Relaxed surfaces of IrSbSe (P213)

Miller indices refer to the conventional cell with roughly a = 6.2 Å. A slab's termination, or an adsorbate's site, needn't be the most stable one. Unless it was free, the lattice is the bulk crystal's, which may come from another functional.

A (100) slab (8 Ir, 8 Sb and 8 Se atoms), relaxed in r2SCAN:
24
Lattice="6.2287 0 0 0 6.2287 0 0 0 25.2082" pbc="T T F"
Sb 5.567 2.443 7.138
Se 2.4 3.942 7.246
Ir 4.626 4.693 8.028
Ir 1.579 1.714 8.173
Se 3.941 0.849 8.59
Sb 0.794 5.494 8.664
Se 0.753 2.322 10.309
Sb 3.852 3.897 10.293
Ir 4.674 1.541 11.006
Ir 1.494 4.665 11.064
Sb 2.301 0.792 11.816
Se 5.391 5.431 11.786
Sb 5.416 2.322 13.392
Se 2.277 3.912 13.422
Ir 4.609 4.678 14.144
Ir 1.56 1.574 14.202
Se 3.868 0.792 14.899
Sb 0.738 5.446 14.915
Sb 3.908 3.849 16.544
Se 0.826 2.265 16.618
Ir 4.693 1.4 17.035
Ir 1.512 4.65 17.181
Se 5.515 5.401 17.963
Sb 2.453 0.672 18.07

A (210) slab (16 Ir, 16 Sb and 16 Se atoms), relaxed in r2SCAN:
48
Lattice="6.2287 0 0 0 13.9278 0 0 0 24.7819" pbc="T T F"
Sb 1.326 5.749 7.092
Sb 2.427 9.427 7.108
Ir 4.753 10.481 7.668
Se 2.472 1.178 7.838
Ir 1.257 3.351 7.839
Se 0.793 11.429 7.8
Se 5.2 3.258 8.434
Se 3.893 6.554 8.537
Ir 1.578 7.599 8.9
Ir 4.638 0.853 9.039
Sb 5.422 8.626 9.236
Sb 3.865 12.257 9.246
Sb 0.836 0.395 9.876
Sb 2.255 3.85 10.084
Ir 4.621 4.886 10.294
Ir 1.532 11.815 10.253
Se 2.261 9.38 10.648
Se 0.727 5.897 10.67
Se 5.417 11.514 11.253
Se 3.964 1.089 11.368
Ir 4.594 9.08 11.676
Ir 1.592 2.061 11.777
Sb 5.452 3.145 12.077
Sb 3.854 6.615 12.082
Sb 0.74 8.706 12.7
Sb 2.337 12.175 12.705
Ir 4.707 13.259 13.005
Ir 1.48 6.241 13.106
Se 0.85 0.304 13.414
Se 2.302 3.806 13.529
Se 5.376 5.941 14.134
Se 3.842 9.423 14.112
Ir 4.647 3.506 14.529
Ir 1.507 10.434 14.488
Sb 5.369 11.471 14.698
Sb 3.951 0.997 14.906
Sb 0.751 3.063 15.536
Sb 2.308 6.694 15.546
Ir 1.524 0.539 15.743
Ir 4.692 7.721 15.882
Se 0.779 8.767 16.245
Se 2.086 12.062 16.347
Se 5.586 0.215 16.944
Ir 4.371 11.969 16.943
Se 3.908 3.892 16.982
Ir 1.638 4.84 17.114
Sb 5.541 5.894 17.674
Sb 4.441 9.572 17.689

A (110) slab (12 Ir, 12 Sb and 12 Se atoms), relaxed in r2SCAN:
36
Lattice="6.2287 0 0 0 8.8087 0 0 0 27.4498" pbc="T T F"
Se 2.431 2.974 7.176
Se 0.742 7.574 8.133
Ir 4.765 6.619 8.322
Ir 4.496 2.436 8.42
Sb 2.473 5.469 8.376
Sb 3.839 0.064 9.136
Sb 0.748 2.256 9.242
Ir 1.536 8.766 10.331
Sb 5.484 5.477 10.445
Se 3.92 3.36 10.537
Ir 1.593 4.387 10.546
Se 5.388 0.011 11.399
Se 2.308 6.636 11.569
Sb 2.313 1.094 12.582
Ir 4.69 2.189 12.6
Ir 4.633 6.662 12.603
Se 0.8 3.24 12.663
Sb 3.886 4.403 13.747
Sb 0.771 6.608 13.703
Ir 1.576 0.013 14.85
Ir 1.519 4.349 14.847
Se 3.914 7.771 14.787
Sb 5.428 1.108 14.868
Se 5.423 4.375 15.88
Se 2.274 2.191 16.05
Ir 4.707 6.624 16.904
Se 0.806 7.651 16.913
Sb 2.37 5.534 17.005
Ir 4.651 2.245 17.119
Sb 3.863 8.755 18.208
Sb 0.725 2.139 18.314
Ir 1.381 8.575 19.03
Ir 1.65 4.392 19.128
Sb 5.588 5.542 19.074
Se 3.856 3.437 19.317
Se 5.545 8.037 20.274

A (211) slab (20 Ir, 20 Sb and 20 Se atoms), relaxed in r2SCAN with the first 24 atoms held:
60
Lattice="8.8087 0 0 0 10.7884 0 0 0 26.4446" pbc="T T F"
Sb 3.295 1.345 10.974
Se 1.059 4.063 11.003
Ir 0.036 9.875 11.594
Ir 4.404 9.875 11.656
Sb 7.716 4.941 12.246
Se 5.547 7.659 12.275
Se 4.404 4.063 12.838
Sb 0 1.345 12.896
Ir 2.202 2.741 12.886
Ir 6.571 2.683 12.866
Sb 2.202 6.753 12.886
Se 2.202 9.389 12.886
Se 5.464 0.466 13.546
Sb 7.699 8.537 13.517
Ir 4.44 6.279 14.137
Ir 0 6.279 14.199
Sb 3.312 1.345 14.789
Se 1.143 4.063 14.817
Se 0 0.466 15.381
Sb 6.607 3.157 15.429
Se 6.607 5.793 15.429
Sb 4.404 8.537 15.439
Ir 2.167 9.875 15.409
Ir 6.607 9.933 15.429
Sb 7.727 1.434 7.046
Se 5.854 3.528 7.084
Se 4.375 0.46 7.668
Sb 2.193 3.133 7.724
Sb 0.037 8.878 7.719
Se 1.473 5.775 7.884
Ir 6.543 10.036 7.886
Ir 2.253 10.13 8.07
Se 5.513 7.749 8.377
Sb 7.717 4.772 8.563
Ir 4.448 2.707 9.027
Ir 0.051 2.563 9.152
Sb 3.374 8.493 9.68
Se 1.132 0.44 9.823
Se 8.769 7.719 10.217
Sb 4.362 4.968 10.273
Ir 2.081 6.288 10.288
Ir 6.596 6.361 10.301
Se 6.595 2.192 10.379
Sb 6.593 10.376 10.371
Se 0.976 7.686 16.047
Sb 3.324 4.929 16.058
Ir 0.064 2.727 16.698
Ir 4.386 2.65 16.751
Se 5.448 0.419 17.375
Sb 7.569 8.469 17.387
Ir 2.355 6.579 17.73
Ir 3.77 8.831 17.844
Ir 6.641 6.038 17.886
Sb 0.222 5.038 17.952
Sb 1.823 10.452 17.958
Se 2.254 2.256 18.06
Se 5.605 3.845 18.646
Sb 7.559 1.639 18.656
Se 4.473 6.896 18.986
Ir 8.481 10.085 19.117
